Relaxed structures from a DFT study of atomic Cl adsorbed on GaN(0001), with three Cl for every four top Ga atoms

They can include metastable forms and reference structures, such as a clean host or a free molecule. Learned potentials proposed many of the starting structures, and made any amorphous part.

A slab (Cl10Ga48H9N48, net moment 1 μB), relaxed in r2SCAN+rVV10 with the first 57 atoms held:
115
Lattice="11.0056 0 0 -5.5028 9.5311 0 0 0 29" pbc="T T F"
H 1.829 0.009 5
H -0.906 1.589 5
H 1.829 3.167 5
H 7.332 3.187 5
H 4.597 4.766 5
H 7.332 6.345 5
H 1.829 6.364 5
H -0.906 7.943 5
H 1.829 9.522 5
N 7.339 0.003 6.02
N 4.586 1.589 5.954
N 10.085 1.589 6.02
N 1.836 3.18 6.02
N 7.339 3.174 6.02
N -0.917 4.766 5.954
N 4.582 4.766 6.02
N -3.667 6.357 6.02
N 1.836 6.351 6.02
N -0.921 7.943 6.02
N 4.586 7.943 5.954
N -3.667 9.528 6.02
Ga 3.708 0.068 6.603
Ga 0.917 1.589 6.639
Ga 6.341 1.589 6.603
Ga 3.708 3.109 6.603
Ga -1.795 3.245 6.603
Ga 0.838 4.766 6.603
Ga 6.42 4.766 6.639
Ga -1.795 6.286 6.603
Ga 3.708 6.422 6.603
Ga 0.917 7.943 6.639
Ga 6.341 7.943 6.603
Ga 3.708 9.463 6.603
N 3.668 0 8.56
N 9.171 0 8.56
N 0.917 1.589 8.56
N 6.42 1.589 8.56
N -1.834 3.177 8.56
N 3.668 3.177 8.56
N 0.917 4.766 8.56
N 6.42 4.766 8.56
N -1.834 6.354 8.56
N 3.668 6.354 8.56
N -4.586 7.943 8.56
N 0.917 7.943 8.56
Ga 1.834 0 9.198
Ga 7.337 0 9.198
Ga -0.917 1.589 9.198
Ga 4.586 1.589 9.198
Ga 1.834 3.177 9.198
Ga 7.337 3.177 9.198
Ga -0.917 4.766 9.198
Ga 4.586 4.766 9.198
Ga -3.668 6.354 9.198
Ga 1.834 6.354 9.198
Ga -0.917 7.943 9.198
Ga 4.586 7.943 9.198
N 7.326 0.005 11.118
N -0.906 1.576 11.142
N 4.575 1.576 11.136
N 7.354 3.206 11.123
N 4.593 4.735 11.141
N -0.911 4.764 11.148
N 1.84 6.358 11.135
N -0.918 7.92 11.134
N 4.58 7.942 11.148
N 1.832 0.009 11.158
N 1.835 3.187 11.161
N 7.321 6.379 11.153
Ga 6.424 1.617 11.722
Ga 9.15 -0.001 11.775
Ga 0.923 1.6 11.822
Ga -1.818 3.166 11.783
Ga 3.67 3.152 11.817
Ga 0.92 4.785 11.808
Ga 6.426 4.781 11.795
Ga -1.849 6.34 11.8
Ga 3.682 6.33 11.762
Ga 0.917 7.946 11.765
Ga 6.402 7.969 11.831
Ga -1.827 9.505 11.789
N 6.435 1.657 13.625
N 9.095 0.003 13.719
N -1.803 3.15 13.72
N 6.433 4.789 13.733
N -1.872 6.316 13.747
N 3.699 6.291 13.688
N 0.921 7.959 13.692
N -1.808 9.462 13.729
N 0.925 1.623 13.774
N 3.683 3.107 13.796
N 0.932 4.825 13.775
N 6.356 8.007 13.815
Ga 7.25 0.048 14.327
Ga 7.364 3.201 14.33
Ga 1.859 0.038 14.449
Ga 4.637 1.5 14.366
Ga 10.085 1.554 14.405
Ga 1.842 3.206 14.427
Ga 4.613 4.723 14.392
Ga -0.916 4.753 14.394
Ga 1.878 6.424 14.372
Ga 7.303 6.386 14.433
Ga -0.9 7.874 14.398
Ga 4.481 7.945 14.372
Cl 5.857 0.63 16.21
Cl 2.955 7.537 16.203
Cl -0.404 7.172 16.413
Cl 2.516 0.529 16.472
Cl 10.18 0.812 16.46
Cl 7.502 3.219 16.52
Cl -0.903 4.109 16.545
Cl 1.825 3.821 16.566
Cl 4.673 4.537 16.555
Cl -3.823 6.686 16.563

A slab (Cl10Ga48H9N48, net moment 1 μB), relaxed in r2SCAN+rVV10 with the first 57 atoms held:
115
Lattice="11.0056 0 0 -5.5028 9.5311 0 0 0 29" pbc="T T F"
H 1.829 0.009 5
H -0.906 1.589 5
H 1.829 3.167 5
H 7.332 3.187 5
H 4.597 4.766 5
H 7.332 6.345 5
H 1.829 6.364 5
H -0.906 7.943 5
H 1.829 9.522 5
N 7.339 0.003 6.02
N 4.586 1.589 5.954
N 10.085 1.589 6.02
N 1.836 3.18 6.02
N 7.339 3.174 6.02
N -0.917 4.766 5.954
N 4.582 4.766 6.02
N -3.667 6.357 6.02
N 1.836 6.351 6.02
N -0.921 7.943 6.02
N 4.586 7.943 5.954
N -3.667 9.528 6.02
Ga 3.708 0.068 6.603
Ga 0.917 1.589 6.639
Ga 6.341 1.589 6.603
Ga 3.708 3.109 6.603
Ga -1.795 3.245 6.603
Ga 0.838 4.766 6.603
Ga 6.42 4.766 6.639
Ga -1.795 6.286 6.603
Ga 3.708 6.422 6.603
Ga 0.917 7.943 6.639
Ga 6.341 7.943 6.603
Ga 3.708 9.463 6.603
N 3.668 0 8.56
N 9.171 0 8.56
N 0.917 1.589 8.56
N 6.42 1.589 8.56
N -1.834 3.177 8.56
N 3.668 3.177 8.56
N 0.917 4.766 8.56
N 6.42 4.766 8.56
N -1.834 6.354 8.56
N 3.668 6.354 8.56
N -4.586 7.943 8.56
N 0.917 7.943 8.56
Ga 1.834 0 9.198
Ga 7.337 0 9.198
Ga -0.917 1.589 9.198
Ga 4.586 1.589 9.198
Ga 1.834 3.177 9.198
Ga 7.337 3.177 9.198
Ga -0.917 4.766 9.198
Ga 4.586 4.766 9.198
Ga -3.668 6.354 9.198
Ga 1.834 6.354 9.198
Ga -0.917 7.943 9.198
Ga 4.586 7.943 9.198
N 7.331 0.004 11.129
N -0.909 1.607 11.13
N 4.594 4.747 11.13
N 1.828 6.35 11.129
N -0.935 7.943 11.133
N 4.592 7.943 11.128
N 1.83 0.002 11.15
N 4.594 1.584 11.155
N 1.835 3.177 11.152
N 7.338 3.177 11.152
N -0.909 4.771 11.155
N 7.332 6.352 11.15
Ga 9.178 0.015 11.724
Ga 3.675 6.339 11.724
Ga 0.899 7.942 11.738
Ga 3.666 0.002 11.808
Ga 0.916 1.592 11.808
Ga 6.426 1.589 11.814
Ga -1.831 3.187 11.81
Ga 3.671 3.167 11.809
Ga 0.923 4.765 11.813
Ga 6.419 4.762 11.809
Ga -1.837 6.352 11.809
Ga -4.587 7.943 11.795
N 9.183 0.022 13.646
N 3.681 6.332 13.645
N 0.909 1.595 13.747
N 3.681 3.159 13.75
N 6.413 4.759 13.748
N 0.887 7.942 13.658
N 6.455 1.558 13.793
N -1.822 3.195 13.751
N 0.952 4.795 13.791
N -1.848 6.356 13.753
N 6.378 7.942 13.771
N -1.849 9.528 13.752
Ga 4.514 7.943 14.246
Ga 1.873 6.415 14.283
Ga 1.872 9.469 14.284
Ga 1.819 0.009 14.404
Ga -0.922 1.599 14.397
Ga 4.591 1.573 14.44
Ga 1.852 3.17 14.432
Ga 7.354 3.183 14.434
Ga -0.91 4.781 14.439
Ga 4.581 4.754 14.397
Ga 7.322 6.345 14.405
Ga -0.929 7.943 14.402
Cl 2.728 7.944 16.065
Cl 9.752 1.253 16.499
Cl 4.249 5.103 16.499
Cl -0.541 7.948 16.519
Cl 4.719 1.58 16.583
Cl 1.757 2.965 16.581
Cl 7.266 3.39 16.582
Cl -0.77 4.78 16.584
Cl -3.716 6.487 16.585
Cl -3.723 9.41 16.584
